Relaxed surfaces of Hf5TaN6 (C2/m)

Miller indices refer to the conventional cell with roughly a = 5.5 Å, b = 9.6 Å, c = 5.5 Å, beta = 109.5°. A slab's termination, or an adsorbate's site, needn't be the most stable one. Unless it was free, the lattice is the bulk crystal's, which may come from another functional.

A (131) slab with H added as an adsorbate (1 H, 20 Hf, 24 N and 4 Ta atoms), relaxed in RPBE with the first 24 atoms held:
49
Lattice="7.1934 0 0 2.8652 8.6321 0 0 0 21.8597" pbc="T T F"
N 5.045 0.737 6.149
N 7.907 2.18 6.236
N 3.58 3.61 6.215
N 6.466 5.043 6.182
N 9.339 6.481 6.187
N 5.018 7.933 6.154
Hf 1.472 4.359 6.348
Hf 2.889 1.426 6.369
Hf 5.733 2.906 6.362
Hf 7.157 7.197 6.355
Hf 10.049 8.61 6.359
Ta 4.309 5.806 6.471
N 7.194 0.008 8.515
Ta 5.029 0.739 8.502
N 2.851 1.451 8.516
N 5.753 2.9 8.497
N 1.436 4.321 8.49
Hf 6.444 5.053 8.544
N 7.196 7.197 8.519
Hf 5.032 7.891 8.514
Hf 7.888 2.161 8.584
Hf 3.605 3.606 8.571
N 4.293 5.745 8.623
Hf 2.162 6.486 8.553
N 5.015 7.929 10.745
Hf 7.179 0.002 10.804
N 5.039 0.715 10.842
Hf 2.902 1.417 10.796
Hf 5.755 2.847 10.781
N 3.619 3.584 10.839
N 6.478 5.031 10.849
Hf 4.315 5.769 10.838
Hf 7.173 7.224 10.82
N 0.725 2.129 10.871
Ta 1.444 4.293 10.862
N 9.337 6.476 10.852
Ta 5.061 7.859 12.884
Hf 0.732 2.132 12.996
Hf 3.581 3.608 12.987
Hf 6.482 5.054 12.989
Hf 2.163 6.475 13.007
N 2.88 1.424 13.108
N 5.763 2.865 13.091
N 2.888 8.621 13.119
N 1.427 4.299 13.214
N 4.315 5.741 13.182
N 7.199 7.176 13.153
Hf 4.992 0.685 13.276
H 5.007 0.728 15.179

A (131) slab with OH added as an adsorbate (1 H, 20 Hf, 24 N, 1 O and 4 Ta atoms), relaxed in RPBE with the first 24 atoms held:
50
Lattice="7.1934 0 0 2.8652 8.6321 0 0 0 21.8597" pbc="T T F"
N 5.045 0.737 6.149
N 7.907 2.18 6.236
N 3.58 3.61 6.215
N 6.466 5.043 6.182
N 9.339 6.481 6.187
N 5.018 7.933 6.154
Hf 1.472 4.359 6.348
Hf 2.889 1.426 6.369
Hf 5.733 2.906 6.362
Hf 7.157 7.197 6.355
Hf 10.049 8.61 6.359
Ta 4.309 5.806 6.471
N 7.194 0.008 8.515
Ta 5.029 0.739 8.502
N 2.851 1.451 8.516
N 5.753 2.9 8.497
N 1.436 4.321 8.49
Hf 6.444 5.053 8.544
N 7.196 7.197 8.519
Hf 5.032 7.891 8.514
Hf 7.888 2.161 8.584
Hf 3.605 3.606 8.571
N 4.293 5.745 8.623
Hf 2.162 6.486 8.553
N 5.017 7.936 10.741
Hf 7.177 0.002 10.799
Hf 2.906 1.415 10.794
Hf 5.754 2.843 10.778
N 3.618 3.585 10.831
N 6.481 5.028 10.848
Hf 4.32 5.773 10.843
N 9.333 6.472 10.841
Hf 7.172 7.223 10.814
N 5.036 0.71 10.883
N 0.728 2.127 10.87
Ta 1.439 4.289 10.861
Ta 5.039 7.83 12.875
Hf 0.739 2.137 12.988
Hf 3.578 3.619 12.976
Hf 6.481 5.047 12.987
Hf 2.167 6.461 12.994
N 2.882 1.421 13.102
N 5.764 2.859 13.083
N 7.194 7.173 13.132
N 2.884 8.617 13.113
N 8.617 4.296 13.22
N 4.316 5.738 13.201
Hf 4.995 0.688 13.367
O 5.071 0.725 15.363
H 4.412 0.643 16.06

A (131) slab (20 Hf, 24 N and 4 Ta atoms), relaxed in RPBE with the first 24 atoms held:
48
Lattice="7.1934 0 0 2.8652 8.6321 0 0 0 21.8597" pbc="T T F"
N 5.045 0.737 6.149
N 7.907 2.18 6.236
N 3.58 3.61 6.215
N 6.466 5.043 6.182
N 9.339 6.481 6.187
N 5.018 7.933 6.154
Hf 1.472 4.359 6.348
Hf 2.889 1.426 6.369
Hf 5.733 2.906 6.362
Hf 7.157 7.197 6.355
Hf 10.049 8.61 6.359
Ta 4.309 5.806 6.471
N 7.194 0.008 8.515
Ta 5.029 0.739 8.502
N 2.851 1.451 8.516
N 5.753 2.9 8.497
N 1.436 4.321 8.49
Hf 6.444 5.053 8.544
N 7.196 7.197 8.519
Hf 5.032 7.891 8.514
Hf 7.888 2.161 8.584
Hf 3.605 3.606 8.571
N 4.293 5.745 8.623
Hf 2.162 6.486 8.553
N 5.03 7.919 10.739
Hf 2.869 1.433 10.787
Hf 5.777 2.882 10.776
N 3.618 3.582 10.835
N 6.47 5.035 10.845
Hf 4.298 5.764 10.834
N 9.333 6.477 10.842
Hf 7.168 7.184 10.807
Hf 2.884 8.617 10.806
N 5.037 0.719 10.861
N 0.72 2.136 10.858
Ta 1.446 4.304 10.853
Ta 5.044 7.882 12.881
Hf 5 0.685 13.001
Hf 0.734 2.131 12.99
Hf 3.579 3.602 12.982
Hf 6.482 5.057 12.994
Hf 2.171 6.476 12.997
N 5.757 2.861 13.13
N 2.887 1.423 13.152
N 8.62 4.306 13.209
N 4.316 5.744 13.183
N 7.189 7.185 13.179
N 2.877 8.627 13.166

A (111) slab (15 Hf, 18 N and 3 Ta atoms), relaxed in RPBE:
36
Lattice="5.5757 0 0 1.8625 8.3027 0 0 0 23.1545" pbc="T T F"
N 1.969 3.365 7.473
N 5.656 7.511 7.526
Hf 6.558 5.333 7.627
Hf 2.815 1.324 7.653
N 4.571 2.033 8.522
N 2.677 6.177 8.515
Ta 3.632 4.102 8.642
Hf 7.349 8.265 8.56
Hf 4.54 6.963 9.334
Hf 0.829 2.88 9.432
N 5.605 4.986 9.548
N 1.871 0.824 9.552
N 2.763 3.712 10.538
N 6.467 7.868 10.494
Hf 3.721 1.635 10.613
Hf 1.851 5.826 10.615
Ta 0.93 0.41 11.577
N 5.557 2.49 11.596
Hf 4.649 4.562 11.577
N 3.742 6.633 11.559
Hf 1.872 3.298 12.539
Hf 5.578 7.489 12.541
N 6.536 5.411 12.617
N 2.832 1.256 12.66
N 3.694 4.137 13.606
N 7.428 8.3 13.603
Hf 2.895 6.244 13.723
Hf 4.759 2.161 13.821
Ta 5.667 5.022 14.513
Hf 1.95 0.859 14.595
N 1.046 2.947 14.64
N 4.727 7.091 14.633
Hf 2.74 3.79 15.528
Hf 6.484 7.799 15.502
N 3.643 1.612 15.628
N 1.754 5.759 15.681

A (111) slab with CO added as an adsorbate (1 C, 15 Hf, 18 N, 1 O and 3 Ta atoms), relaxed in RPBE with the first 20 atoms held:
38
Lattice="5.5757 0 0 1.8625 8.3027 0 0 0 23.1545" pbc="T T F"
N 1.969 3.365 6.223
N 5.656 7.511 6.276
Hf 2.815 1.324 6.403
Hf 6.558 5.333 6.377
N 4.571 2.033 7.272
N 2.677 6.177 7.265
Hf 7.349 8.265 7.31
Ta 3.632 4.102 7.392
Hf 4.54 6.963 8.084
Hf 0.829 2.88 8.182
N 1.871 0.824 8.302
N 5.605 4.986 8.298
N 6.467 7.868 9.244
N 2.763 3.712 9.288
Hf 3.721 1.635 9.363
Hf 1.851 5.826 9.365
Ta 0.93 0.41 10.327
N 5.557 2.49 10.346
Hf 4.649 4.562 10.327
N 3.742 6.633 10.309
Hf 1.862 3.31 11.286
Hf 5.588 7.48 11.27
N 2.805 1.238 11.407
N 6.506 5.397 11.37
N 3.673 4.134 12.39
N 7.396 8.278 12.384
Hf 2.863 6.23 12.452
Hf 4.698 2.132 12.564
Hf 1.903 0.875 13.31
N 4.708 7.08 13.307
N 1.017 2.881 13.356
Ta 5.494 4.894 13.534
Hf 6.405 7.753 14.246
N 3.627 1.488 14.33
N 1.801 5.792 14.271
Hf 2.729 3.839 14.404
C 4.7 4.517 15.308
O 3.878 4.188 16.224
